Relaxed structures: R-3m Ba3As2O8(01-12) on Cmcm AgCuS(010)

2 cells of Ba3As2O8(01-12) on 3 of AgCuS(010), with [01-1-1] along [001]; the film is strained by +3.9% and +2.6% in the plane and −1.9% along its normal. The learned potential PET-MAD placed the film on the substrate, for up to three pairs of terminations. DFT then relaxed up to 6 Å on each side of the interface, with the rest of the substrate held and the rest of the film rigid, and the same atoms of each slab alone.

The interface (42 Ag, 16 As, 24 Ba, 42 Cu, 64 O and 42 S atoms), relaxed in r2SCAN+rVV10:
230
Lattice="0 8.1124 0 -11.8018 0 0 0 0 56" pbc="T T F"
S -11.789 6.081 7.318
S -7.855 6.081 7.318
S -3.921 6.081 7.318
Cu -9.822 6.078 8.375
Cu -5.888 6.078 8.375
Cu -1.954 6.078 8.375
Ag -11.788 4.114 8.739
Ag -7.854 4.114 8.739
Ag -3.92 4.114 8.739
Ag -11.794 8.044 8.743
Ag -7.86 8.044 8.743
Ag -3.926 8.044 8.743
Cu -9.829 2.011 9.27
Cu -5.895 2.011 9.27
Cu -1.961 2.011 9.27
S -11.797 2.028 10.025
S -7.863 2.028 10.025
S -3.929 2.028 10.025
S -9.827 6.084 10.72
S -5.893 6.084 10.72
S -1.959 6.084 10.72
Cu -11.794 6.078 11.799
Cu -7.86 6.078 11.799
Cu -3.926 6.078 11.799
Ag -9.828 4.082 12.122
Ag -5.894 4.082 12.122
Ag -1.96 4.082 12.122
Ag -9.835 8.078 12.136
Ag -5.902 8.078 12.136
Ag -1.968 8.078 12.136
Cu -7.869 2.024 12.348
Cu -3.935 2.024 12.348
Cu -0.001 2.024 12.348
S -9.835 2.028 13.441
S -5.901 2.028 13.441
S -1.967 2.028 13.441
S -7.868 6.084 14.077
S -3.934 6.084 14.077
S 0 6.084 14.077
Cu -9.835 6.084 15.162
Cu -5.901 6.084 15.162
Cu -1.967 6.084 15.162
Ag -7.868 0 15.438
Ag -3.934 0 15.438
Ag 0 0 15.438
Ag -7.868 4.056 15.438
Ag -3.934 4.056 15.438
Ag 0 4.056 15.438
Cu -9.835 2.028 15.715
Cu -5.901 2.028 15.715
Cu -1.967 2.028 15.715
S -7.868 2.028 16.8
S -3.934 2.028 16.8
S 0 2.028 16.8
S -9.835 6.084 17.436
S -5.901 6.084 17.436
S -1.967 6.084 17.436
Cu -7.868 6.084 18.521
Cu -3.934 6.084 18.521
Cu 0 6.084 18.521
Ag -9.835 0 18.798
Ag -5.901 0 18.798
Ag -1.967 0 18.798
Ag -9.835 4.056 18.798
Ag -5.901 4.056 18.798
Ag -1.967 4.056 18.798
Cu -7.868 2.028 19.074
Cu -3.934 2.028 19.074
Cu 0 2.028 19.074
S -9.835 2.028 20.159
S -5.901 2.028 20.159
S -1.967 2.028 20.159
S -7.868 6.084 20.796
S -3.934 6.084 20.796
S 0 6.084 20.796
Cu -9.835 6.084 21.881
Cu -5.901 6.084 21.881
Cu -1.967 6.084 21.881
Ag -7.868 0 22.157
Ag -3.934 0 22.157
Ag 0 0 22.157
Ag -7.868 4.056 22.157
Ag -3.934 4.056 22.157
Ag 0 4.056 22.157
Cu -9.835 2.028 22.433
Cu -5.901 2.028 22.433
Cu -1.967 2.028 22.433
S -7.868 2.028 23.518
S -3.934 2.028 23.518
S 0 2.028 23.518
S -9.835 6.084 24.155
S -5.901 6.084 24.155
S -1.967 6.084 24.155
Ag -1.936 0.136 25.254
Cu -7.854 5.822 25.305
Cu -0.003 6.11 25.273
Ag -9.964 3.987 25.367
Cu -3.93 6.232 25.396
Ag -5.644 4.052 25.48
Ag -2.081 4.121 25.605
Ag -9.582 7.997 25.662
Ag -6.106 8.013 25.656
Cu -11.775 1.987 25.808
Cu -3.904 1.977 25.788
Cu -7.817 2.065 25.761
S -9.788 2.022 26.801
S -5.87 2.024 26.821
S -1.936 2.042 26.859
S -7.876 5.308 27.595
S -0.233 6.213 27.607
S -3.758 6.479 27.688
Cu -9.922 5.956 27.793
Cu -5.847 6.038 27.764
Ag -7.903 7.657 28.446
Ag -0.295 0.414 28.52
Ag -3.241 0.604 28.75
Ag -0.033 4.098 28.841
Ag -3.836 4.347 28.875
Cu -9.631 1.821 29.029
Cu -5.893 1.817 29.043
Cu -1.701 6.27 29.247
Ag -7.711 3.812 29.564
S -7.776 1.281 30.086
S -11.533 2.124 30.195
S -4.128 2.405 30.27
Cu -1.925 2.488 30.359
O -2.483 6.358 30.962
O -7.834 6.494 31.165
Ba -10.401 7.448 31.543
Ba -5.167 7.529 31.542
O -7.456 3.827 31.866
O -1.693 3.81 31.931
As -1.989 5.423 32.324
As -7.767 5.381 32.434
O -0.524 5.935 33.03
O -3.538 0.817 33.223
O -9.41 0.935 33.241
O -0.632 0.89 33.23
O -6.511 0.872 33.276
Ba -11.044 3.194 33.324
O -9.243 5.491 33.296
Ba -5.048 3.181 33.376
O -3.304 5.543 33.396
O -6.455 5.766 33.461
As -2.086 1.035 34.087
As -7.963 1.09 34.133
O -7.937 2.603 34.893
O -2.124 2.554 34.863
Ba -11.011 7.438 35.134
Ba -5.008 7.413 35.154
O -2.07 7.919 35.283
O -8.027 7.953 35.29
O -10.99 4.497 35.679
O -5.035 4.508 35.703
Ba -8.004 5.099 35.848
Ba -2.139 5.034 35.857
O -10.953 1.763 36.114
O -5.052 1.763 36.117
As -10.959 3.271 36.866
As -5.058 3.271 36.866
O -9.59 6.838 37.538
O -6.423 6.842 37.533
O -3.689 6.838 37.538
O -0.523 6.842 37.533
Ba -8.008 1.083 37.704
Ba -2.107 1.083 37.704
O -9.593 3.439 37.873
O -6.425 3.438 37.872
O -3.692 3.439 37.873
O -0.524 3.438 37.872
As -10.959 7.007 38.541
As -5.058 7.007 38.541
O -10.959 0.423 39.289
O -5.058 0.423 39.289
Ba -8.009 5.203 39.541
Ba -2.108 5.203 39.541
O -10.962 5.766 39.71
O -5.061 5.766 39.71
O -8.008 2.312 40.123
O -2.107 2.312 40.123
Ba -10.96 2.874 40.291
Ba -5.059 2.874 40.291
O -8.007 7.655 40.543
O -2.106 7.655 40.543
As -8.008 1.071 41.291
As -2.107 1.071 41.291
O -9.374 4.641 41.958
O -6.64 4.638 41.963
O -3.473 4.641 41.958
O -0.739 4.638 41.963
Ba -10.959 6.995 42.128
Ba -5.058 6.995 42.128
O -9.375 1.237 42.297
O -6.642 1.238 42.298
O -3.474 1.237 42.297
O -0.741 1.238 42.298
As -8.008 4.806 42.966
As -2.108 4.806 42.966
O -8.004 6.32 43.71
O -2.103 6.32 43.71
Ba -10.979 3.012 44.075
Ba -5.078 3.012 44.075
O -8.005 3.586 44.153
O -2.104 3.586 44.153
O -10.993 0.111 44.587
O -5.092 0.111 44.587
Ba -8.046 0.629 44.629
Ba -2.145 0.629 44.629
O -10.878 5.487 45.057
O -4.977 5.487 45.057
As -10.917 7.018 45.801
As -5.016 7.018 45.801
O -9.414 2.225 46.407
O -3.514 2.225 46.407
Ba -8.134 4.877 46.489
Ba -2.233 4.877 46.489
O -6.275 2.671 46.615
O -0.374 2.671 46.615
O -9.453 7.236 46.642
O -3.552 7.236 46.642
O -6.473 7.174 46.687
O -0.572 7.174 46.687
As -10.689 2.635 47.517
As -4.788 2.635 47.517
Ba -7.665 0.84 48.125
Ba -1.764 0.84 48.125
O -10.207 4.138 48.068
O -4.306 4.138 48.068
O -10.921 1.422 48.664
O -5.02 1.422 48.664

The strained slab of R-3m Ba3As2O8(01-12) alone (16 As, 24 Ba and 64 O atoms), relaxed in r2SCAN+rVV10:
104
Lattice="0 8.1124 0 -11.8018 0 0 0 0 30.72" pbc="T T F"
O -7.974 6.602 6.611
O -2.079 6.602 6.61
O -7.28 3.902 7.229
O -1.382 3.904 7.229
Ba -10.614 7.223 7.151
Ba -4.717 7.223 7.151
As -7.742 5.411 7.777
As -1.843 5.412 7.777
O -0.604 0.825 8.65
O -9.419 0.876 8.598
O -3.519 0.875 8.599
O -6.505 0.824 8.651
O -9.226 5.394 8.684
O -3.325 5.395 8.687
Ba -11.082 3.183 8.814
Ba -5.179 3.182 8.815
O -6.458 5.833 8.866
O -0.556 5.835 8.863
As -7.969 1.037 9.489
As -2.068 1.037 9.489
O -7.937 2.564 10.241
O -2.037 2.564 10.24
Ba -11.002 7.438 10.645
Ba -5.099 7.436 10.645
O -8.042 7.942 10.699
O -2.14 7.942 10.699
O -10.963 4.487 11.136
O -5.062 4.487 11.136
Ba -8.035 5.053 11.21
Ba -2.133 5.053 11.21
O -10.961 1.753 11.565
O -5.06 1.754 11.565
As -10.967 3.263 12.315
As -5.066 3.263 12.315
O -9.599 6.829 12.986
O -6.432 6.833 12.981
O -3.698 6.829 12.986
O -0.531 6.833 12.981
Ba -8.017 1.074 13.152
Ba -2.116 1.074 13.152
O -9.601 3.43 13.322
O -6.433 3.429 13.321
O -3.7 3.43 13.322
O -0.532 3.429 13.321
As -10.967 6.998 13.99
As -5.067 6.998 13.99
O -10.967 0.414 14.738
O -5.066 0.414 14.738
Ba -8.017 5.194 14.989
Ba -2.116 5.194 14.989
O -10.97 5.757 15.158
O -5.069 5.757 15.158
O -8.016 2.304 15.571
O -2.115 2.304 15.571
Ba -10.969 2.865 15.74
Ba -5.068 2.865 15.74
O -8.016 7.646 15.992
O -2.115 7.646 15.992
As -8.017 1.062 16.739
As -2.116 1.062 16.739
O -9.383 4.632 17.406
O -6.649 4.629 17.411
O -3.481 4.632 17.406
O -0.748 4.629 17.411
Ba -10.967 6.986 17.577
Ba -5.066 6.986 17.577
O -9.384 1.228 17.745
O -6.651 1.229 17.747
O -3.483 1.228 17.745
O -0.75 1.229 17.747
As -8.017 4.797 18.415
As -2.116 4.797 18.415
O -8.012 6.312 19.159
O -2.111 6.312 19.159
Ba -10.988 3.003 19.523
Ba -5.087 3.003 19.523
O -8.014 3.577 19.601
O -2.113 3.577 19.601
O -11.001 0.102 20.036
O -5.1 0.102 20.036
Ba -8.054 0.62 20.078
Ba -2.154 0.62 20.078
O -10.886 5.478 20.506
O -4.985 5.478 20.506
As -10.925 7.009 21.25
As -5.024 7.009 21.25
O -9.423 2.216 21.856
O -3.522 2.216 21.856
Ba -8.142 4.868 21.938
Ba -2.241 4.868 21.938
O -6.284 2.662 22.064
O -0.383 2.662 22.064
O -9.462 7.227 22.09
O -6.481 7.165 22.135
O -3.561 7.227 22.09
O -0.58 7.165 22.135
As -10.697 2.626 22.965
As -4.796 2.626 22.965
O -10.216 4.129 23.517
O -4.315 4.129 23.517
Ba -7.674 0.831 23.573
Ba -1.773 0.831 23.573
O -10.929 1.413 24.113
O -5.028 1.413 24.113
